Relaxed structures: Fm-3m ScB12(100) on Fm-3m LiCl(100)

1 cell of ScB12(100) on 2 of LiCl(100), with [01-1] along [001]; the film is strained by −2.8% and −2.8% in the plane and +2.2% along its normal. The learned potential PET-MAD placed the film on the substrate, for up to three pairs of terminations. DFT then relaxed up to 6 Å on each side of the interface, with the rest of the substrate held and the rest of the film rigid, and the same atoms of each slab alone.

The interface (36 B, 16 Cl, 16 Li and 3 Sc atoms), relaxed in r2SCAN+rVV10:
71
Lattice="3.5939 3.5939 0 -3.5939 3.5939 0 0 0 44.8" pbc="T T F"
Cl -3.591 3.591 7.247
Cl 0.003 3.591 7.247
Li -1.794 1.8 7.423
Li 1.8 1.8 7.423
Li -3.585 3.6 9.788
Li 0.009 3.6 9.788
Cl -1.797 5.388 9.854
Cl 1.797 5.388 9.854
Cl 0 0 12.373
Li -1.797 1.797 12.373
Li 1.797 1.797 12.373
Cl 0 3.594 12.373
Li 0 0 14.914
Cl -1.797 1.797 14.914
Cl 1.797 1.797 14.914
Li 0 3.594 14.914
Cl 0 0 17.455
Li -1.797 1.797 17.455
Li 1.797 1.797 17.455
Cl 0 3.594 17.455
Li 0 0 19.996
Cl -1.797 1.797 19.996
Cl 1.797 1.797 19.996
Li 0 3.594 19.996
Cl 0.01 0.02 22.518
Cl 0.01 3.576 22.519
Li -1.76 5.392 22.482
Li 1.784 5.392 22.508
Cl 1.754 5.393 24.889
Li 0.013 0.086 25.059
Li 0.014 3.513 25.064
Cl -1.665 5.394 25.261
B -0.304 0.928 27.758
B -0.3 2.688 27.759
B -2.859 3.236 28.006
B 0.739 3.975 28.003
Sc -1.56 5.403 28.059
B 0.716 5.402 28.922
B -1.534 3.078 28.997
B 2.059 4.134 29.002
B -0.364 1.808 29.239
B 2.065 3.032 30.306
B -1.529 4.179 30.303
B -0.303 5.402 30.265
B 0.815 1.808 30.405
Sc -1.5 1.807 31.592
B 0.898 3.065 31.604
B -2.689 4.143 31.605
B -0.3 4.211 31.569
B -0.294 6.592 31.568
B 0.749 1.807 32.833
B -0.158 5.404 32.826
B 2.091 2.893 32.926
B -1.5 4.319 32.935
B -0.436 1.809 34.028
B 1.03 5.404 34.022
B -1.501 3.161 34.16
B 2.092 4.051 34.153
Sc -1.502 5.401 35.224
B -0.305 0.604 35.392
B -2.705 3.004 35.395
B -0.3 3.013 35.395
B 0.892 4.207 35.393
B -0.056 1.811 36.641
B 0.647 5.405 36.653
B -1.499 2.705 36.819
B 2.093 4.511 36.816
B 1.275 1.805 37.672
B 2.092 3.202 37.714
B -1.504 4.01 37.73
B -0.688 5.401 37.675

The strained slab of Fm-3m ScB12(100) alone (36 B and 3 Sc atoms), relaxed in r2SCAN+rVV10:
39
Lattice="3.5939 3.5939 0 -3.5939 3.5939 0 0 0 23.04" pbc="T T F"
B -2.692 2.693 6.516
B 0.902 4.524 6.517
B -0.148 0.389 6.767
B -0.148 3.234 6.765
Sc -1.429 5.405 6.909
B -0.13 1.811 7.709
B -1.463 3.083 7.775
B 2.13 4.132 7.775
B 0.976 5.405 8.014
B 0.894 1.811 9.051
B 2.128 3.032 9.088
B -1.466 4.185 9.086
B -0.208 5.405 9.186
Sc -1.485 1.81 10.375
B 0.897 2.997 10.355
B -0.303 4.145 10.387
B -2.692 4.219 10.357
B -0.299 6.666 10.385
B 0.763 1.811 11.62
B -0.144 5.408 11.613
B 2.105 2.897 11.713
B -1.486 4.323 11.723
B -0.422 1.812 12.815
B 1.044 5.408 12.809
B -1.487 3.165 12.947
B 2.106 4.054 12.94
Sc -1.488 5.405 14.011
B -0.291 0.608 14.179
B -2.691 3.008 14.182
B -0.285 3.017 14.182
B 0.906 4.211 14.18
B -0.042 1.815 15.428
B 0.661 5.409 15.44
B -1.485 2.708 15.606
B 2.107 4.515 15.603
B 1.289 1.809 16.459
B 2.106 3.205 16.501
B -1.49 4.014 16.517
B -0.674 5.404 16.462

The interface (36 B, 16 Cl, 16 Li and 3 Sc atoms), relaxed in r2SCAN+rVV10:
71
Lattice="3.5939 3.5939 0 -3.5939 3.5939 0 0 0 43.2" pbc="T T F"
Cl -3.591 3.591 6.545
Cl 0.003 3.591 6.545
Li -1.794 1.8 6.721
Li 1.8 1.8 6.721
Li -3.585 3.6 9.086
Li 0.009 3.6 9.086
Cl -1.797 5.388 9.152
Cl 1.797 5.388 9.152
Cl 0 0 11.671
Li -1.797 1.797 11.671
Li 1.797 1.797 11.671
Cl 0 3.594 11.671
Li 0 0 14.212
Cl -1.797 1.797 14.212
Cl 1.797 1.797 14.212
Li 0 3.594 14.212
Cl 0 0 16.753
Li -1.797 1.797 16.753
Li 1.797 1.797 16.753
Cl 0 3.594 16.753
Li 0 0 19.295
Cl -1.797 1.797 19.295
Cl 1.797 1.797 19.295
Li 0 3.594 19.295
Li 1.775 5.401 21.737
Cl -0.016 0.026 21.824
Li 1.773 1.83 21.826
Cl -0.038 3.62 21.831
Cl 1.745 1.884 24.198
Li 3.452 3.637 24.418
Li -0.135 3.66 24.446
Cl 1.654 5.44 24.598
B 2.149 4.895 26.557
B -0.081 0.448 26.796
B -0.058 2.063 27.07
B -2.268 4.709 27.09
B 0.954 4.873 27.688
B -0.868 4.865 27.86
B 0.094 6.309 27.909
B 0.106 3.438 28.015
B -2.329 2.475 29.201
B 2.546 2.575 29.22
B -1.133 3.658 29.236
B 1.357 3.761 29.214
Sc 0.11 1.308 29.472
B -1.252 4.911 30.439
B 1.466 4.911 30.469
B 0.108 3.842 30.585
B 0.105 5.953 30.612
B -0.957 1.319 31.696
B 1.209 1.322 31.703
B 0.122 2.665 31.808
B -3.469 3.571 31.798
B -1.102 2.471 33.044
B 1.33 2.574 33.024
B -2.273 3.659 33.023
B 2.502 3.758 33.045
Sc 0.129 4.912 33.025
B -2.138 4.915 34.202
B 0.148 0.161 34.338
B 0.148 2.483 34.33
B -1.136 1.321 34.352
B -0.971 4.915 35.405
B 0.143 3.605 35.625
B 0.143 6.224 35.63
B 1.423 4.915 35.688
Sc 0.169 1.322 36.505
B -2.175 2.732 36.703
B 1.416 3.501 36.699
B -1.076 4.01 36.899
B -1.08 5.819 36.902

The strained slab of Fm-3m ScB12(100) alone (36 B and 3 Sc atoms), relaxed in r2SCAN+rVV10:
39
Lattice="3.5939 3.5939 0 -3.5939 3.5939 0 0 0 23.04" pbc="T T F"
B -0.003 0.518 6.494
B -0.003 2.167 6.516
B -2.217 4.933 6.54
B 2.212 4.932 6.535
B -0.899 4.939 7.429
B 0.894 4.939 7.425
B -0.001 3.496 7.583
B -0.001 6.381 7.57
B -2.403 2.559 8.838
B 2.4 2.562 8.839
B -1.204 3.732 8.841
B 1.2 3.733 8.841
Sc -0.003 1.349 9.059
B -1.362 4.944 10.073
B 1.362 4.943 10.074
B -0.003 3.894 10.224
B -0.002 5.991 10.223
B -1.07 1.349 11.312
B 1.095 1.352 11.319
B 0.009 2.696 11.424
B -3.582 3.602 11.414
B 1.217 2.604 12.639
B -2.386 3.689 12.639
Sc 0.015 4.942 12.641
B -1.215 2.502 12.66
B 2.388 3.788 12.661
B 1.343 1.352 13.818
B 0.034 2.513 13.946
B 0.035 0.191 13.954
B -1.25 1.351 13.967
B -1.085 4.945 15.021
B 0.03 3.635 15.241
B 0.029 6.255 15.246
B 1.309 4.945 15.304
Sc 0.056 1.352 16.121
B -2.288 2.763 16.319
B 1.302 3.531 16.314
B -1.19 4.04 16.515
B -1.193 5.849 16.518
